Relaxed crystal structures

Hf3Te2 (I4/mmm), relaxed in r2SCAN:
{"group": "I4/mmm", "cell": {"a": 3.698, "c": 18.824}, "sites": [["Hf", "2a", 0, 0, 0], ["Hf", "4e", 0, 0, 0.4094], ["Te", "4e", 0, 0, 0.1609]]}

Hf2CuSb3 (P-4m2), relaxed in r2SCAN:
{"group": "P-4m2", "cell": {"a": 3.903, "c": 8.549}, "sites": [["Cu", "1a", 0, 0, 0], ["Sb", "1b", 0.5, 0.5, 0], ["Hf", "2g", 0, 0.5, 0.2631], ["Sb", "2g", 0, 0.5, 0.6237]]}

Hf4Ge5Sb3 (P4mm), relaxed in r2SCAN:
{"group": "P4mm", "cell": {"a": 5.315, "c": 8.594}, "sites": [["Hf", "1a", 0, 0, 0], ["Hf", "1b", 0.5, 0.5, 0.0029], ["Hf", "2c", 0.5, 0, 0.5019], ["Ge", "1a", 0, 0, 0.62], ["Ge", "4d", 0.2488, 0.2488, 0.2509], ["Sb", "1b", 0.5, 0.5, 0.6437], ["Sb", "2c", 0.5, 0, 0.8536]]}

HfGeAs (P4/nmm), relaxed in PBEsol:
{"group": "P4/nmm", "origin": 2, "cell": {"a": 3.628, "c": 8.208}, "sites": [["Ge", "2a", 0.75, 0.25, 0], ["Hf", "2c", 0.25, 0.25, 0.2692], ["As", "2c", 0.25, 0.25, 0.6151]]}

HfGeAs (P4/nmm), relaxed in r2SCAN:
{"group": "P4/nmm", "origin": 2, "cell": {"a": 3.655, "c": 8.289}, "sites": [["Ge", "2a", 0.75, 0.25, 0], ["Hf", "2c", 0.25, 0.25, 0.27], ["As", "2c", 0.25, 0.25, 0.6164]]}

HfSiAs (P4/nmm), relaxed in PBEsol:
{"group": "P4/nmm", "origin": 2, "cell": {"a": 3.558, "c": 8.175}, "sites": [["Si", "2a", 0.75, 0.25, 0], ["Hf", "2c", 0.25, 0.25, 0.2631], ["As", "2c", 0.25, 0.25, 0.6132]]}

Hf2SiAs3 (P-4m2), relaxed in PBEsol:
{"group": "P-4m2", "cell": {"a": 3.615, "c": 8.1}, "sites": [["Si", "1a", 0, 0, 0], ["As", "1b", 0.5, 0.5, 0], ["Hf", "2g", 0, 0.5, 0.2638], ["As", "2g", 0, 0.5, 0.613]]}

HfSiAs (Pnma), relaxed in r2SCAN:
{"group": "Pnma", "cell": {"a": 6.467, "b": 3.564, "c": 9.209}, "sites": [["Hf", "4c", 0.2281, 0.25, 0.3374], ["As", "4c", 0.1125, 0.25, 0.6402], ["Si", "4c", 0.1155, 0.25, 0.0409]]}

HfSiAs (I4/mmm), relaxed in r2SCAN:
{"group": "I4/mmm", "cell": {"a": 3.584, "c": 16.559}, "sites": [["Si", "4c", 0, 0.5, 0], ["Hf", "4e", 0, 0, 0.1334], ["As", "4e", 0, 0, 0.3066]]}
